Relaxed point defects in Ti4GeSi7 (P-1)

Each is one defect in a periodic cell, named by the atoms that it adds and removes. Nearby atoms may have rearranged, and its site needn't be the most stable one. Unless it was free, the lattice is the bulk crystal's, which may come from another functional.

One Ti vacancy (Ge8Si56Ti31), relaxed in r2SCAN:
95
Lattice="7.1504 5.2671 6.8635 -14.3034 -0.0005 -0.0021 7.1504 -8.8436 6.8379" pbc="T T T"
Si -4.472 -0.226 0.849
Si -11.618 -0.171 0.888
Si -8.036 -0.229 0.851
Si -0.902 -0.229 0.853
Si -6.253 -0.672 2.563
Si -2.688 -0.674 2.561
Si -9.868 -0.585 2.577
Si 0.938 -0.558 2.589
Ti -8.012 1.257 3.066
Ti -4.487 1.253 3.063
Ti -0.907 1.258 3.068
Ti -9.855 -3.024 3.782
Ti -6.239 -3.04 3.788
Ti -2.701 -3.048 3.785
Ti 0.915 -3.014 3.786
Si -8.035 -1.117 4.28
Si -4.477 -1.123 4.284
Si -0.893 -1.115 4.279
Si 2.675 -1.062 4.274
Ge 4.384 1.343 4.785
Si 0.946 1.389 4.827
Ge -6.26 -5.656 4.933
Ge 0.892 -5.653 4.927
Si -2.682 -5.608 4.943
Si 4.469 -5.606 4.942
Ge -2.7 1.415 4.95
Si -6.245 1.458 4.961
Si -8.062 -4.051 5.335
Si -0.908 -4.05 5.336
Si 2.662 2.941 5.304
Si -4.458 -4.061 5.353
Si 2.693 -4.04 5.354
Si -8.066 2.924 5.357
Si -0.853 2.935 5.36
Si -4.486 3.04 5.36
Si -6.264 -1.557 5.997
Si -2.679 -1.564 5.995
Si 0.896 -1.554 5.999
Si 4.464 -1.559 5.999
Ti -4.456 -6.711 6.495
Ti -0.913 -6.682 6.496
Ti 2.694 -6.692 6.481
Ti 6.244 -6.683 6.499
Ti -4.487 0.366 6.511
Ti -0.882 0.371 6.498
Ti 2.665 0.372 6.488
Ti 6.266 0.375 6.493
Ti -6.262 -3.922 7.196
Ti -2.68 -3.933 7.192
Ti 0.871 -3.928 7.205
Ti 4.489 -3.937 7.201
Ti -6.241 3.137 7.218
Ti -2.7 3.142 7.22
Ti 0.92 3.119 7.217
Ti 4.439 3.125 7.217
Si -4.471 -2.012 7.71
Si -0.896 -2.015 7.702
Si 2.681 -2.006 7.704
Si 6.254 -2.013 7.702
Si 0.885 -6.558 8.331
Si 4.472 -6.561 8.347
Si -2.692 0.492 8.348
Si 4.46 0.507 8.342
Si -2.72 -6.712 8.418
Si 8.086 -6.711 8.413
Si 0.9 0.498 8.362
Si 8.049 0.486 8.363
Si -0.932 -5.075 8.728
Si 6.292 -5.076 8.727
Ge -4.471 -5.095 8.771
Ge 2.678 -4.961 8.767
Si -4.473 2.036 8.759
Si 2.679 2.042 8.763
Ge -0.9 2.107 8.778
Ge 6.26 2.11 8.779
Si -2.685 -2.455 9.415
Si 0.878 -2.457 9.417
Si 4.481 -2.453 9.418
Si 8.044 -2.457 9.413
Ti -0.914 -0.527 9.915
Ti 2.694 -0.531 9.912
Ti 6.239 -0.525 9.915
Ti 9.845 -0.515 9.919
Ti -2.655 -4.828 10.635
Ti 0.858 -4.845 10.629
Ti 4.5 -4.837 10.628
Ti 8.014 -4.837 10.635
Si -0.912 -2.919 11.135
Si 2.686 -2.913 11.134
Si 6.259 -2.918 11.133
Si 9.838 -2.916 11.128
Si 0.889 -3.354 12.837
Si 8.046 -3.356 12.847
Si 11.615 -3.351 12.849
Si 4.471 -3.347 12.836

One Ge vacancy (Ge7Si56Ti32), relaxed in r2SCAN:
95
Lattice="7.1504 5.2671 6.8635 -14.3034 -0.0005 -0.0021 7.1504 -8.8436 6.8379" pbc="T T T"
Si -4.465 -0.237 0.842
Si -0.9 -0.231 0.844
Si -11.628 -0.227 0.858
Si -8.04 -0.219 0.858
Si -6.254 -0.658 2.566
Si -2.688 -0.662 2.569
Si 0.902 -0.658 2.566
Si -9.839 -0.609 2.608
Ti 2.635 1.27 3.048
Ti -8 1.276 3.05
Ti -4.487 1.256 3.07
Ti -0.88 1.263 3.071
Ti -9.849 -3.041 3.778
Ti -6.244 -3.037 3.789
Ti -2.697 -3.046 3.786
Ti 0.912 -3.035 3.791
Si -8.061 -1.069 4.294
Si -4.478 -1.12 4.282
Si -0.887 -1.115 4.284
Si 2.696 -1.073 4.293
Ge -6.259 -5.655 4.926
Ge 0.894 -5.656 4.926
Si -2.682 -5.607 4.94
Si 4.469 -5.607 4.939
Ge -2.683 1.408 4.94
Si -6.269 1.472 4.956
Si 0.904 1.471 4.957
Si -4.458 -4.062 5.349
Si -0.908 -4.057 5.334
Si -8.063 -4.046 5.332
Si -8.257 2.673 5.275
Si 2.888 2.681 5.266
Si 2.697 -4.052 5.35
Si -4.488 3.006 5.351
Si -0.878 3.001 5.368
Si -2.683 -1.557 5.995
Si -6.266 -1.547 5.993
Si 0.9 -1.546 5.994
Si 4.468 -1.49 5.984
Ti -4.451 -6.703 6.488
Ti -0.917 -6.693 6.493
Ti 2.698 -6.689 6.491
Ti 6.238 -6.68 6.494
Ti -4.484 0.372 6.501
Ti -0.882 0.363 6.497
Ti 2.635 0.373 6.525
Ti 6.302 0.364 6.522
Ti -6.277 -3.923 7.197
Ti -2.668 -3.935 7.196
Ti 0.88 -3.924 7.199
Ti 4.483 -3.933 7.201
Ti -6.266 3.113 7.186
Ti -2.697 3.133 7.215
Ti 0.932 3.111 7.187
Ti 4.455 3.122 7.246
Si -4.471 -2.005 7.705
Si -0.896 -2.011 7.704
Si 2.684 -2 7.706
Si 6.253 -2.005 7.706
Si 0.882 -6.581 8.328
Si 8.027 -6.58 8.33
Si 4.455 0.514 8.304
Si -2.67 -6.575 8.405
Si 4.482 -6.571 8.354
Si -2.697 0.512 8.357
Si 0.902 0.476 8.37
Si 8.062 0.477 8.371
Si -0.888 -5.017 8.743
Ge -4.482 -4.969 8.754
Ge 2.671 -4.972 8.769
Si 6.264 -5.018 8.757
Si 2.674 2.038 8.771
Si -4.483 2.057 8.761
Ge -0.884 2.106 8.774
Ge 6.264 2.086 8.784
Si 0.885 -2.456 9.419
Si 8.038 -2.455 9.42
Si -2.678 -2.446 9.417
Si 4.474 -2.45 9.422
Ti -0.913 -0.529 9.915
Ti 2.703 -0.525 9.915
Ti 6.233 -0.532 9.914
Ti 9.848 -0.521 9.918
Ti 0.855 -4.851 10.65
Ti -2.67 -4.816 10.603
Ti 4.484 -4.831 10.639
Ti 8.05 -4.849 10.651
Si -0.907 -2.927 11.14
Si 2.677 -2.914 11.137
Si 6.258 -2.917 11.135
Si 9.843 -2.922 11.142
Si 0.878 -3.362 12.844
Si 8.056 -3.361 12.844
Si 11.619 -3.369 12.841
Si 4.467 -3.347 12.848

One Si vacancy (Ge8Si55Ti32), relaxed in r2SCAN:
95
Lattice="7.1504 5.2671 6.8635 -14.3034 -0.0005 -0.0021 7.1504 -8.8436 6.8379" pbc="T T T"
Si -0.896 -0.273 0.818
Si -8.047 -0.23 0.848
Si -11.623 -0.232 0.858
Si -4.471 -0.23 0.858
Si -9.834 -0.655 2.58
Si -6.258 -0.661 2.576
Si -2.697 -0.666 2.567
Si 0.909 -0.663 2.567
Ti -8.03 1.248 3.024
Ti -4.506 1.258 3.084
Ti -0.881 1.254 3.065
Ti 2.69 1.262 3.088
Ti -9.847 -3.06 3.78
Ti -6.246 -3.056 3.783
Ti -2.692 -3.046 3.781
Ti 0.905 -3.036 3.784
Si -8.041 -1.105 4.287
Si -4.489 -1.121 4.282
Si -0.887 -1.122 4.281
Si 2.694 -1.107 4.285
Ge -6.263 -5.674 4.924
Ge 0.893 -5.661 4.924
Si -2.683 -5.615 4.936
Si 4.47 -5.623 4.937
Ge -2.684 1.388 4.934
Si 0.893 1.427 4.944
Si -6.441 1.678 5.015
Ge 4.709 1.705 5.024
Si -8.061 -4.063 5.331
Si -4.459 -4.071 5.347
Si -0.909 -4.065 5.328
Si 2.694 -4.068 5.347
Si 2.68 2.943 5.333
Si -4.503 2.959 5.337
Si -0.881 2.98 5.361
Si -6.263 -1.555 5.988
Si -2.69 -1.563 5.992
Si 0.903 -1.552 5.992
Si 4.473 -1.549 5.986
Ti -4.458 -6.706 6.482
Ti -0.911 -6.696 6.487
Ti 2.695 -6.705 6.484
Ti 6.24 -6.698 6.497
Ti 6.273 0.32 6.533
Ti -4.502 0.372 6.489
Ti -0.881 0.356 6.496
Ti 2.688 0.378 6.488
Ti -6.278 -3.938 7.195
Ti -2.662 -3.941 7.195
Ti 0.872 -3.93 7.2
Ti 4.484 -3.946 7.194
Ti -6.204 3.103 7.236
Ti -2.7 3.121 7.208
Ti 0.912 3.111 7.202
Ti 4.403 3.114 7.251
Si -4.473 -2.011 7.701
Si -0.895 -2.017 7.699
Si 2.683 -2.008 7.702
Si 6.254 -2.027 7.707
Si -2.677 -6.57 8.347
Si 0.885 -6.565 8.33
Si 8.04 -6.592 8.338
Si -2.703 0.489 8.344
Si 4.471 -6.593 8.354
Si 0.914 0.481 8.358
Si 4.447 0.487 8.358
Si 8.066 0.482 8.375
Ge -4.484 -4.966 8.75
Si 6.256 -5.04 8.745
Ge 6.255 2.088 8.726
Si -0.897 -5.037 8.79
Ge 2.687 -4.965 8.755
Si -4.468 2.045 8.771
Si 2.673 2.043 8.775
Ge -0.895 2.084 8.774
Si -2.677 -2.458 9.414
Si 0.884 -2.464 9.413
Si 4.474 -2.457 9.418
Si 8.035 -2.46 9.415
Ti -0.912 -0.54 9.909
Ti 2.692 -0.533 9.918
Ti 6.239 -0.54 9.914
Ti 9.847 -0.532 9.917
Ti -2.715 -4.828 10.596
Ti 0.912 -4.842 10.603
Ti 4.484 -4.838 10.638
Ti 8.027 -4.846 10.637
Si -0.904 -2.981 11.14
Si 2.678 -2.923 11.134
Si 6.248 -2.922 11.132
Si 9.841 -2.919 11.134
Si 0.874 -3.401 12.835
Si 4.464 -3.355 12.844
Si 8.044 -3.36 12.844
Si 11.631 -3.392 12.837
